Relaxed point defects in MgAs2O6 (P-31m)

Each is one defect in a periodic cell, named by the atoms that it adds and removes. Nearby atoms may have rearranged, and its site needn't be the most stable one. Unless it was free, the lattice is the bulk crystal's, which may come from another functional.

One interstitial H atom (As16HMg8O48, charge -1), loosely relaxed in r2SCAN+rVV10:
73
Lattice="9.5267 0 0 4.7634 8.2504 0 2.3817 -4.1252 9.029" pbc="T T T"
Mg 9.394 -0.007 0.014
Mg 7.163 4.12 0.041
Mg 11.894 4.15 0.045
Mg 4.877 0.033 0.056
H 7.03 7.998 0.208
O 1.63 -0.338 0.978
O 4.124 1.548 1.153
O 10.948 2.839 1.215
O 4.127 4.144 1.232
O 11.055 5.655 1.25
O 13.425 6.745 1.24
O 6.547 0.01 1.255
O 8.685 1.499 1.269
O 6.373 2.668 1.263
O 8.835 4.172 1.275
O 6.324 5.516 1.304
O 8.687 6.766 1.256
As 4.81 2.749 2.229
As 2.401 1.447 2.299
As 7.181 1.4 2.284
As 9.542 2.788 2.282
As 4.781 5.486 2.251
As 9.544 5.509 2.274
As 7.179 6.834 2.308
As 11.931 6.883 2.279
O 10.377 -1.465 3.234
O 5.651 -1.477 3.286
O 7.825 0.002 3.291
O 5.666 1.494 3.282
O 3.35 2.714 3.306
O 7.981 2.677 3.281
O 5.446 4.139 3.281
O 10.191 4.181 3.31
O 8.028 5.557 3.291
O 12.787 5.623 3.28
O 3.082 -0.2 3.388
O 10.251 1.612 3.405
Mg 4.76 -0.012 4.48
Mg 9.537 0.04 4.479
Mg 7.142 4.116 4.49
Mg 11.922 4.127 4.479
O 13.624 4.133 5.749
O 1.519 -2.624 5.751
O 3.9 -1.496 5.782
O 8.655 -1.48 5.752
O 6.468 -0.011 5.763
O 11.229 0.01 5.777
O 8.646 1.484 5.76
O 13.409 1.492 5.757
O 6.268 2.628 5.753
O 11.043 2.656 5.793
O 8.867 4.125 5.787
O 11.041 5.598 5.791
As 9.522 -2.739 6.748
As 4.752 -2.742 6.794
As 7.137 -1.378 6.784
As 11.902 -1.366 6.779
As 7.125 1.364 6.769
As 11.896 1.381 6.784
As 9.505 2.731 6.765
As 14.273 2.749 6.753
O 3.226 -2.642 7.797
O 8.022 -2.629 7.776
O 5.614 -1.488 7.797
O 10.385 -1.497 7.784
O 7.795 -0.003 7.786
O 12.554 0.011 7.789
O 5.607 1.495 7.778
O 10.369 1.492 7.795
O 7.977 2.623 7.768
O 12.768 2.641 7.788
O 10.165 4.112 7.841
O 14.928 4.127 7.765

One interstitial H atom (As16HMg8O48, atomic moments summing to 0.9 μB), loosely relaxed in r2SCAN+rVV10:
73
Lattice="9.5267 0 0 4.7634 8.2504 0 2.3817 -4.1252 9.029" pbc="T T T"
Mg 4.721 8.125 0.015
O 6.505 -0.019 1.249
O 3.913 1.467 1.243
O 8.678 1.469 1.238
O 6.289 2.614 1.242
O 11.056 2.594 1.181
O 4.116 4.113 1.243
O 8.875 4.107 1.239
O 8.677 6.74 1.249
O 1.737 -0.029 1.258
O 6.29 5.6 1.254
O 11.06 5.611 1.251
O 13.43 6.723 1.259
As 4.773 2.733 2.248
As 9.521 2.734 2.25
As 2.406 1.338 2.268
As 7.151 1.358 2.255
As 4.775 5.475 2.276
As 9.538 5.483 2.253
As 7.161 6.848 2.267
As 11.916 6.857 2.277
O 10.405 1.489 3.249
O 3.241 2.621 3.249
O 10.207 4.096 3.25
O 3.057 -0.024 3.283
O 7.815 -0.012 3.273
O 5.631 1.474 3.267
O 8.015 2.616 3.268
O 5.428 4.098 3.273
O 8.02 5.59 3.273
O 12.781 5.598 3.281
O 5.636 6.743 3.274
O 10.398 6.737 3.276
Mg 4.79 -0.013 4.536
Mg 9.534 0.008 4.521
Mg 7.144 4.129 4.53
Mg 11.929 4.114 4.523
O 4.012 -1.531 5.735
O 8.666 -1.477 5.744
O 11.253 0.088 5.723
O 3.925 1.52 5.748
O 6.307 2.643 5.745
O 11.097 5.615 5.748
O 15.753 5.58 5.711
O 6.506 0.013 5.758
O 8.686 1.509 5.754
O 11.058 2.656 5.751
O 8.859 4.141 5.805
O 13.627 4.129 5.751
As 11.869 -1.307 6.72
As 4.833 -2.751 6.755
As 9.528 -2.741 6.767
As 7.171 -1.366 6.768
As 7.167 1.39 6.758
As 11.939 1.42 6.784
As 9.554 2.755 6.785
As 14.311 2.778 6.752
O 8 -2.635 7.775
O 5.65 -1.482 7.79
O 10.29 -1.473 7.795
O 7.807 0.014 7.781
O 12.613 0.116 7.816
O 5.654 1.526 7.774
O 10.406 1.507 7.79
O 8.031 2.622 7.793
O 12.801 2.683 7.777
O 10.269 4.114 7.764
O 14.968 4.133 7.778
O 3.413 -2.774 8.015
H 3.675 -2.241 8.853
Mg 9.522 -0.002 9.015
Mg 4.812 0.094 9
Mg 11.94 4.121 9.019

One interstitial H atom (As32HMg16O96, charge +1), loosely relaxed in r2SCAN+rVV10:
145
Lattice="-7.145 4.1252 -9.029 7.145 -4.1252 -9.029 -11.9084 -4.1252 0" pbc="T T T"
O -10.154 -4.126 -16.972
O -8.002 -2.632 -16.816
O -5.613 -1.496 -16.819
As -9.5 -2.695 -15.79
As -4.749 -2.749 -15.796
As -7.117 -1.363 -15.805
As -2.381 -1.374 -15.803
O -8.897 -4.126 -14.844
O -11.039 -2.672 -14.848
O -6.278 -2.632 -14.794
O -1.506 -2.625 -14.794
O -8.646 -1.485 -14.778
O -3.895 -1.49 -14.785
O 0.87 -1.455 -14.848
O -6.475 0.003 -14.787
O -1.721 0.002 -14.797
Mg -7.141 -4.121 -13.545
Mg -2.38 -4.121 -13.543
Mg -4.763 0.002 -13.54
Mg -0.011 0.001 -13.541
O -8.02 -5.612 -12.321
O -10.191 -4.122 -12.319
O -5.428 -4.124 -12.305
O -0.668 -4.135 -12.298
O -12.786 -2.63 -12.304
O -8.011 -2.632 -12.31
O -3.249 -2.629 -12.302
O 1.505 -2.629 -12.32
O -15.163 -1.467 -12.259
O -10.398 -1.496 -12.318
O -5.629 -1.491 -12.302
O -0.87 -1.494 -12.307
O -7.81 0.002 -12.306
O -3.047 0.01 -12.297
O -5.635 1.498 -12.295
As -4.782 -5.495 -11.288
As -0.005 -2.751 -11.295
As -9.532 -2.75 -11.299
As -4.769 -2.748 -11.29
As 4.744 -2.743 -11.312
As -11.91 -1.38 -11.296
As -7.15 -1.375 -11.292
As -2.387 -1.373 -11.291
As 2.367 -1.372 -11.303
As -7.163 1.37 -11.286
As -2.386 1.375 -11.276
As -4.781 2.73 -11.271
O -3.923 -6.759 -10.265
O -6.302 -5.619 -10.286
O -1.533 -5.612 -10.26
O -8.88 -4.126 -10.288
O -4.116 -4.126 -10.278
O 0.653 -4.123 -10.276
O -11.049 -2.633 -10.284
O -6.289 -2.629 -10.279
O -1.522 -2.628 -10.28
O 3.231 -2.628 -10.295
O -13.425 -1.497 -10.269
O -8.672 -1.495 -10.285
O -3.904 -1.496 -10.275
O 0.855 -1.492 -10.285
O -11.259 -0.002 -10.282
O -6.498 0.001 -10.276
O -1.728 0 -10.273
O -8.682 1.497 -10.282
O -3.913 1.487 -10.259
O -6.303 2.634 -10.264
O -16.064 0 -10.157
Mg 6.996 -4.124 -9.071
Mg -7.157 -4.122 -9.04
Mg -2.381 -4.102 -9.038
Mg 2.383 -4.117 -9.038
Mg -14.182 -0.003 -9.028
Mg -9.532 -0.005 -9.038
Mg -4.763 -0.024 -9.036
Mg 0.008 -0.004 -9.034
H -16.753 -0.001 -8.854
O -5.632 -6.754 -7.8
O -8.006 -5.616 -7.786
O -3.228 -5.61 -7.797
O -10.178 -4.124 -7.782
O -5.421 -4.126 -7.796
O -0.65 -4.127 -7.784
O 4.11 -4.123 -7.787
O -12.757 -2.632 -7.787
O -8.003 -2.632 -7.785
O -3.243 -2.631 -7.787
O 1.524 -2.629 -7.784
O -15.146 -1.497 -7.785
O -10.381 -1.494 -7.78
O -5.623 -1.496 -7.784
O -0.859 -1.497 -7.787
O -12.544 -0.002 -7.777
O -7.801 -0.002 -7.795
O -3.033 0 -7.782
O -10.382 1.491 -7.784
O -5.61 1.483 -7.795
O -8.01 2.631 -7.801
As -7.149 -6.871 -6.772
As -9.523 -5.498 -6.77
As -4.769 -5.498 -6.794
As -14.261 -2.765 -6.774
As -9.518 -2.751 -6.769
As -4.761 -2.754 -6.774
As 0.007 -2.746 -6.772
As -11.893 -1.379 -6.763
As -7.143 -1.376 -6.773
As -2.377 -1.38 -6.773
As -7.151 1.372 -6.794
As -4.736 2.691 -6.758
O -6.271 -5.622 -5.764
O -8.867 -4.125 -5.753
O -4.101 -4.14 -5.769
O -11.039 -2.634 -5.752
O -6.279 -2.632 -5.76
O -1.515 -2.635 -5.762
O 3.249 -2.628 -5.752
O -13.424 -1.494 -5.763
O -8.656 -1.493 -5.753
O -3.897 -1.5 -5.762
O 0.866 -1.492 -5.757
O -11.245 0.001 -5.752
O -6.484 0.013 -5.769
O -1.71 -0.006 -5.759
O -3.883 1.48 -5.747
Mg -7.147 -4.125 -4.515
Mg -2.385 -4.115 -4.512
Mg -4.774 -0.019 -4.512
Mg 0.006 -0.004 -4.511
O -5.43 -4.128 -3.272
O -12.777 -2.632 -3.276
O -3.258 -2.635 -3.284
O -10.398 -1.496 -3.267
O -5.645 -1.501 -3.273
O -0.87 -1.493 -3.273
O -3.052 -0.001 -3.292
O -10.173 -4.126 -3.231
O -8.021 -2.658 -3.229
As -4.773 -2.752 -2.263
As -2.401 -1.377 -2.277
As -9.547 -2.731 -2.243
As -7.152 -1.375 -2.247
O -3.913 -1.492 -1.258
O -1.764 0.003 -1.265
O -6.286 -2.632 -1.238
